Relaxed structures: Y3O4Cl

In Y3O4Cl, one O atom in 16 (site 1 of 3) was replaced by N or S. All runs used one cell of 32 atoms, in which the atoms and the lattice relaxed.

Y3O4Cl (Cmcm), relaxed in HSE06:
{"group": "Cmcm", "cell": {"a": 4.025, "b": 11.596, "c": 11.579}, "sites": [["Cl", "4a", 0, 0, 0], ["O", "4c", 0, 0.1969, 0.25], ["O", "4c", 0, 0.4383, 0.25], ["O", "8f", 0, 0.2674, 0.5887], ["Y", "4c", 0, 0.3769, 0.75], ["Y", "8f", 0, 0.3194, 0.1016]]}

Y3O4Cl (Cmcm), relaxed in PBEsol:
{"group": "Cmcm", "cell": {"a": 3.995, "b": 11.542, "c": 11.528}, "sites": [["Cl", "4a", 0, 0, 0], ["O", "4c", 0, 0.1992, 0.25], ["O", "4c", 0, 0.4397, 0.25], ["O", "8f", 0, 0.2667, 0.5885], ["Y", "4c", 0, 0.3754, 0.75], ["Y", "8f", 0, 0.3213, 0.1011]]}

Y3O4Cl (Cmcm), relaxed in r2SCAN+D3(BJ):
{"group": "Cmcm", "cell": {"a": 4.01, "b": 11.588, "c": 11.572}, "sites": [["Cl", "4a", 0, 0, 0], ["O", "4c", 0, 0.1984, 0.25], ["O", "4c", 0, 0.4393, 0.25], ["O", "8f", 0, 0.2668, 0.5885], ["Y", "4c", 0, 0.376, 0.75], ["Y", "8f", 0, 0.321, 0.101]]}

N substituting for O (site 1 of 3) in Y3O4Cl (Cmcm), 1 in 16, spin-polarized, relaxed in HSE06:
32
Lattice="-1.9861 5.8299 0 8.0511 0.0369 0 -4.0255 -0.0185 -11.6151" pbc="T T T"
O -4.015 3.071 -10.605
O 0.024 3.135 -10.599
Y -1.977 2.148 -10.476
Y 2.019 2.089 -10.45
N -2.019 0.67 -8.711
O 2.021 0.712 -8.711
O -1.985 3.534 -8.711
O 2.015 3.491 -8.711
Y -4.026 4.281 -8.711
Y 0.023 4.394 -8.711
Y 2.019 2.089 -6.973
Y -1.977 2.148 -6.947
O 0.024 3.135 -6.824
O 4.036 3.108 -6.817
Cl 0.03 0.021 -5.792
Cl 1.979 5.842 -5.763
O -1.994 2.735 -4.755
O 2.024 2.732 -4.772
Y 0.023 3.753 -4.613
Y 4.027 3.752 -4.619
Y 2.034 1.457 -2.908
Y 6.06 1.475 -2.899
O 0.018 2.315 -2.902
O 4.043 2.334 -2.906
O 0.02 5.132 -2.889
O 4.045 5.15 -2.919
Y 0.001 3.734 -1.188
Y 4.049 3.772 -1.195
O 2.032 2.753 -1.053
O 6.05 2.75 -1.036
Cl 4.055 0.039 -0.015
Cl 6.005 5.861 -0.044

N substituting for O (site 1 of 3) in Y3O4Cl (Cmcm), 1 in 16, spin-polarized, relaxed in PBEsol:
32
Lattice="-1.9634 5.7976 0 7.9892 0.0469 0 -3.9946 -0.0235 -11.561" pbc="T T T"
O -3.982 3.042 -10.558
O 0.027 3.111 -10.549
Y -1.959 2.107 -10.429
Y 2.009 2.061 -10.408
N -2.004 0.649 -8.671
O 2.01 0.694 -8.671
O -1.968 3.488 -8.671
O 2.002 3.451 -8.671
Y -3.994 4.242 -8.671
Y 0.024 4.354 -8.671
Y -1.959 2.107 -6.912
Y 2.009 2.061 -6.934
O 0.027 3.111 -6.792
O 4.008 3.089 -6.783
Cl 0.028 0.02 -5.769
Cl 1.977 5.818 -5.736
O 2.012 2.728 -4.752
O -1.975 2.727 -4.733
Y 0.024 3.755 -4.598
Y 4 3.76 -4.604
Y 2.024 1.468 -2.895
Y 6.019 1.492 -2.885
O 0.022 2.328 -2.888
O 4.017 2.352 -2.893
O 0.025 5.122 -2.876
O 4.02 5.145 -2.904
Y 0.005 3.737 -1.176
Y 4.019 3.778 -1.182
O 2.02 2.75 -1.048
O 6.007 2.752 -1.028
Cl 4.023 0.044 -0.012
Cl 5.971 5.841 -0.044

N substituting for O (site 1 of 3) in Y3O4Cl (Cmcm), 1 in 16, spin-polarized, relaxed in r2SCAN:
32
Lattice="-1.9828 5.8389 0 8.0521 0.0418 0 -4.026 -0.0209 -11.6377" pbc="T T T"
O -4.015 3.069 -10.627
O 0.025 3.136 -10.62
Y -1.977 2.136 -10.499
Y 2.022 2.084 -10.475
N -2.019 0.662 -8.728
O 2.024 0.707 -8.728
O -1.985 3.529 -8.728
O 2.015 3.488 -8.728
Y -4.027 4.281 -8.728
Y 0.022 4.394 -8.728
Y -1.977 2.136 -6.957
Y 2.022 2.084 -6.982
O 0.025 3.136 -6.837
O 4.037 3.11 -6.829
Cl 0.028 0.02 -5.802
Cl 1.993 5.856 -5.774
O -1.993 2.744 -4.764
O 2.026 2.742 -4.783
Y 0.023 3.77 -4.626
Y 4.029 3.774 -4.633
Y 2.037 1.467 -2.914
Y 6.063 1.488 -2.905
O 0.02 2.33 -2.907
O 4.046 2.351 -2.912
O 0.022 5.148 -2.896
O 4.048 5.169 -2.923
Y 0.003 3.753 -1.186
Y 4.049 3.791 -1.193
O 2.033 2.764 -1.055
O 6.052 2.762 -1.036
Cl 4.054 0.041 -0.017
Cl 6.019 5.877 -0.045

N substituting for O (site 1 of 3) in Y3O4Cl (Cmcm), 1 in 16, spin-polarized, relaxed in r2SCAN+D3(BJ):
32
Lattice="-1.9747 5.8221 0 8.0227 0.0428 0 -4.0113 -0.0214 -11.6072" pbc="T T T"
O -4.001 3.057 -10.601
O 0.025 3.126 -10.593
Y -1.97 2.121 -10.474
Y 2.015 2.071 -10.45
N -2.011 0.655 -8.705
O 2.018 0.7 -8.705
O -1.978 3.512 -8.705
O 2.007 3.473 -8.705
Y -4.013 4.265 -8.705
Y 0.022 4.378 -8.705
Y 2.015 2.071 -6.961
Y -1.97 2.121 -6.936
O 0.025 3.126 -6.818
O 4.022 3.1 -6.81
Cl 0.025 0.021 -5.786
Cl 1.992 5.841 -5.76
O -1.985 2.738 -4.752
O 2.019 2.736 -4.772
Y 0.023 3.766 -4.616
Y 4.014 3.772 -4.623
Y 2.03 1.467 -2.906
Y 6.042 1.488 -2.898
O 0.02 2.329 -2.899
O 4.031 2.35 -2.904
O 0.023 5.138 -2.889
O 4.034 5.16 -2.915
Y 0.003 3.75 -1.18
Y 4.034 3.788 -1.188
O 2.026 2.76 -1.051
O 6.03 2.758 -1.032
Cl 4.037 0.042 -0.017
Cl 6.003 5.863 -0.044

S substituting for O (site 1 of 3) in Y3O4Cl (Cmcm), 1 in 16, relaxed in HSE06:
32
Lattice="-1.8066 5.8248 0 8.0389 0.2827 0 -4.0194 -0.1413 -11.6903" pbc="T T T"
Cl -0.225 0.001 -11.677
O -3.845 3.036 -10.733
O 0.222 3.188 -10.691
Y -1.764 2.192 -10.631
Y 2.219 2.128 -10.511
S -2.925 0.641 -8.768
O 1.825 0.747 -8.768
O -1.746 3.476 -8.768
O 2.217 3.478 -8.768
Y -3.849 4.061 -8.768
Y 0.223 4.431 -8.768
Y 2.219 2.128 -7.024
Y -1.764 2.192 -6.905
O 0.222 3.188 -6.845
O 4.194 3.318 -6.803
Cl -0.225 0.001 -5.859
Cl 1.899 5.925 -5.578
O -1.829 2.744 -4.771
O 2.176 2.807 -4.796
Y 0.193 3.803 -4.615
Y 4.131 3.928 -4.628
Y 2.242 1.523 -2.938
Y 6.261 1.664 -2.907
O 0.204 2.346 -2.92
O 4.223 2.487 -2.925
O 0.138 5.197 -2.899
O 4.158 5.339 -2.946
Y 0.112 3.787 -1.217
Y 4.212 3.945 -1.23
O 2.191 2.885 -1.074
O 6.196 2.948 -1.049
Cl 5.919 6.066 -0.267

S substituting for O (site 1 of 3) in Y3O4Cl (Cmcm), 1 in 16, relaxed in PBEsol:
32
Lattice="-1.7345 5.7702 0 7.958 0.3544 0 -3.979 -0.1772 -11.6325" pbc="T T T"
Cl -1.96 5.734 -11.615
O -3.773 2.999 -10.681
Y -1.717 2.136 -10.576
O 0.253 3.163 -10.635
Y 2.249 2.122 -10.455
S -3 0.638 -8.724
O 1.754 0.761 -8.724
O -1.701 3.41 -8.724
O 2.232 3.474 -8.724
Y -3.786 4.023 -8.724
Y 0.24 4.395 -8.724
Y 2.249 2.122 -6.994
Y -1.717 2.136 -6.873
O 0.253 3.163 -6.814
O 4.185 3.353 -6.768
Cl -1.96 5.734 -5.834
Cl 1.958 5.895 -5.526
O -1.777 2.701 -4.752
O 2.191 2.804 -4.782
Y 0.213 3.794 -4.604
Y 4.114 3.961 -4.606
Y 2.266 1.537 -2.927
Y 6.245 1.714 -2.889
O 0.241 2.353 -2.91
O 4.22 2.53 -2.907
O 0.169 5.179 -2.894
O 4.148 5.356 -2.922
Y 0.135 3.784 -1.21
Y 4.192 3.971 -1.212
O 2.202 2.878 -1.064
O 6.17 2.981 -1.034
Cl 5.937 6.072 -0.29

S substituting for O (site 1 of 3) in Y3O4Cl (Cmcm), 1 in 16, relaxed in r2SCAN:
32
Lattice="-1.7774 5.8231 0 8.0231 0.318 0 -4.0116 -0.159 -11.7185" pbc="T T T"
Cl -1.97 5.814 -11.712
O -3.824 3.031 -10.761
Y -1.749 2.171 -10.658
O 0.234 3.192 -10.717
Y 2.232 2.13 -10.537
S -2.966 0.636 -8.789
O 1.785 0.755 -8.789
O -1.732 3.456 -8.789
O 2.227 3.483 -8.789
Y -3.834 4.055 -8.789
Y 0.228 4.432 -8.789
Y 2.232 2.13 -7.04
Y -1.749 2.171 -6.92
O 0.234 3.192 -6.861
O 4.199 3.349 -6.817
Cl -1.97 5.814 -5.866
Cl 1.954 5.942 -5.571
O -1.813 2.734 -4.786
O 2.184 2.817 -4.813
Y 0.197 3.818 -4.632
Y 4.13 3.962 -4.64
Y 2.256 1.535 -2.947
Y 6.268 1.694 -2.912
O 0.218 2.36 -2.929
O 4.23 2.519 -2.93
O 0.153 5.21 -2.91
O 4.164 5.369 -2.949
Y 0.118 3.803 -1.219
Y 4.209 3.977 -1.227
O 2.199 2.893 -1.073
O 6.196 2.976 -1.046
Cl 5.965 6.101 -0.289

S substituting for O (site 1 of 3) in Y3O4Cl (Cmcm), 1 in 16, relaxed in r2SCAN+D3(BJ):
32
Lattice="-1.7687 5.8014 0 7.9799 0.3155 0 -3.9899 -0.1578 -11.6909" pbc="T T T"
Cl -1.949 5.788 -11.681
O -3.802 3.027 -10.735
O 0.232 3.181 -10.691
Y -1.742 2.15 -10.631
Y 2.222 2.113 -10.512
S -3 0.634 -8.768
O 1.736 0.751 -8.768
O -1.722 3.431 -8.768
O 2.219 3.466 -8.768
Y -3.812 4.05 -8.768
Y 0.227 4.415 -8.768
Y 2.222 2.113 -7.025
Y -1.742 2.15 -6.905
O 0.232 3.181 -6.845
O 4.178 3.343 -6.802
Cl -1.949 5.788 -5.855
Cl 1.966 5.925 -5.55
O -1.802 2.719 -4.778
O 2.174 2.803 -4.807
Y 0.195 3.809 -4.627
Y 4.107 3.953 -4.632
Y 2.247 1.529 -2.941
Y 6.236 1.687 -2.905
O 0.219 2.358 -2.924
O 4.209 2.516 -2.922
O 0.146 5.194 -2.907
O 4.136 5.351 -2.939
Y 0.117 3.796 -1.214
Y 4.185 3.966 -1.219
O 2.187 2.877 -1.067
O 6.164 2.961 -1.039
Cl 5.956 6.083 -0.296
